Relaxed point defects in In4As3P (P-43m)

Each is one defect in a periodic cell, named by the atoms that it adds and removes. Nearby atoms may have rearranged, and its site needn't be the most stable one. Unless it was free, the lattice is the bulk crystal's, which may come from another functional.

One interstitial Cu atom (As36CuIn48P12, charge +1), relaxed in r2SCAN+rVV10:
97
Lattice="6.032 12.0639 6.032 6.032 6.032 -12.0639 -6.032 12.0639 -6.032" pbc="T T T"
In 1.41 19.587 -16.614
In 1.474 16.608 -13.551
In 4.549 19.588 -13.487
In 4.548 25.623 -13.543
P -0.001 12.068 -12.069
As 3.036 15.089 -12.074
P 0.004 18.116 -12.075
As 3.005 21.126 -12.054
P 6.017 24.121 -12.069
P 6.031 12.059 -12.043
In 4.526 10.584 -10.575
In 1.482 13.56 -10.603
In -1.478 16.616 -10.601
In 4.555 16.617 -10.575
In 1.484 19.583 -10.575
In 7.515 19.584 -10.573
In 4.546 22.651 -10.569
As 0.021 15.101 -9.058
As 6.035 27.146 -9.068
As 6.019 9.066 -9.031
As 3.004 12.09 -9.042
As 9.036 12.075 -9.034
As 6.04 15.087 -9.046
As 3.025 18.102 -9.049
As 0.01 21.115 -9.044
As 6.032 21.113 -9.048
As 3.019 24.139 -9.046
As 9.046 24.124 -9.048
In -1.488 13.555 -7.603
In 4.528 7.525 -7.516
In 1.482 10.577 -7.525
In 7.509 10.594 -7.506
In 4.562 13.556 -7.521
In 1.492 16.631 -7.519
In 7.515 16.624 -7.511
In 4.555 19.585 -7.516
In 10.563 19.582 -7.52
In 7.51 22.648 -7.517
In 1.491 22.655 -7.515
In 4.554 25.623 -7.518
As 3.018 3.018 -6.037
As 3.007 9.056 -6.01
P -0.018 12.089 -6.002
P 6.03 12.073 -6.027
As -3.005 15.07 -6.016
As 3.033 15.1 -6.048
As 9.042 15.08 -6.034
P 0.011 18.11 -6.043
P 6.038 18.109 -6.027
P 12.047 18.09 -6.044
As 3.018 21.111 -6.039
As 9.042 21.115 -6.033
Cu -1.412 13.509 -4.667
In 4.565 16.62 -4.55
In 10.567 16.614 -4.554
In 1.485 19.595 -4.554
In 4.548 22.645 -4.565
In 1.479 7.502 -4.547
In -1.486 10.495 -4.546
In 4.563 10.581 -4.546
In 1.581 13.554 -4.54
In 7.515 13.555 -4.547
In -1.482 16.681 -4.547
In 7.517 19.591 -4.543
As 3.035 6.029 -3.017
As 0.021 9.035 -2.993
As 3.036 12.046 -2.993
As -2.993 12.09 -3.041
As -0.011 15.064 -3.032
As 6.035 15.081 -3.015
As 3.011 18.091 -3.036
As 9.044 18.097 -3.016
As -0.005 21.111 -3.02
As 6.011 21.113 -3.01
As 3 24.109 -3.029
In 1.463 4.565 -1.506
In -1.481 7.5 -1.484
In 4.552 7.53 -1.487
In 1.489 10.581 -1.47
In 4.565 13.552 -1.479
In 1.5 16.627 -1.471
In 7.514 16.615 -1.486
In 4.54 19.565 -1.488
In 1.468 22.645 -1.488
As 3.023 9.048 0.005
P 0.011 12.059 0.009
P 6.036 12.062 0.002
As 3.019 15.068 0.001
P 6.031 18.093 -0.003
As 2.997 21.1 -0.02
In 1.483 7.528 1.483
In 4.55 10.588 1.483
In 7.516 13.552 1.471
In 4.547 16.619 1.48
In 1.48 19.566 1.476
As 3.013 12.061 3.013
As 6.027 15.066 3.012
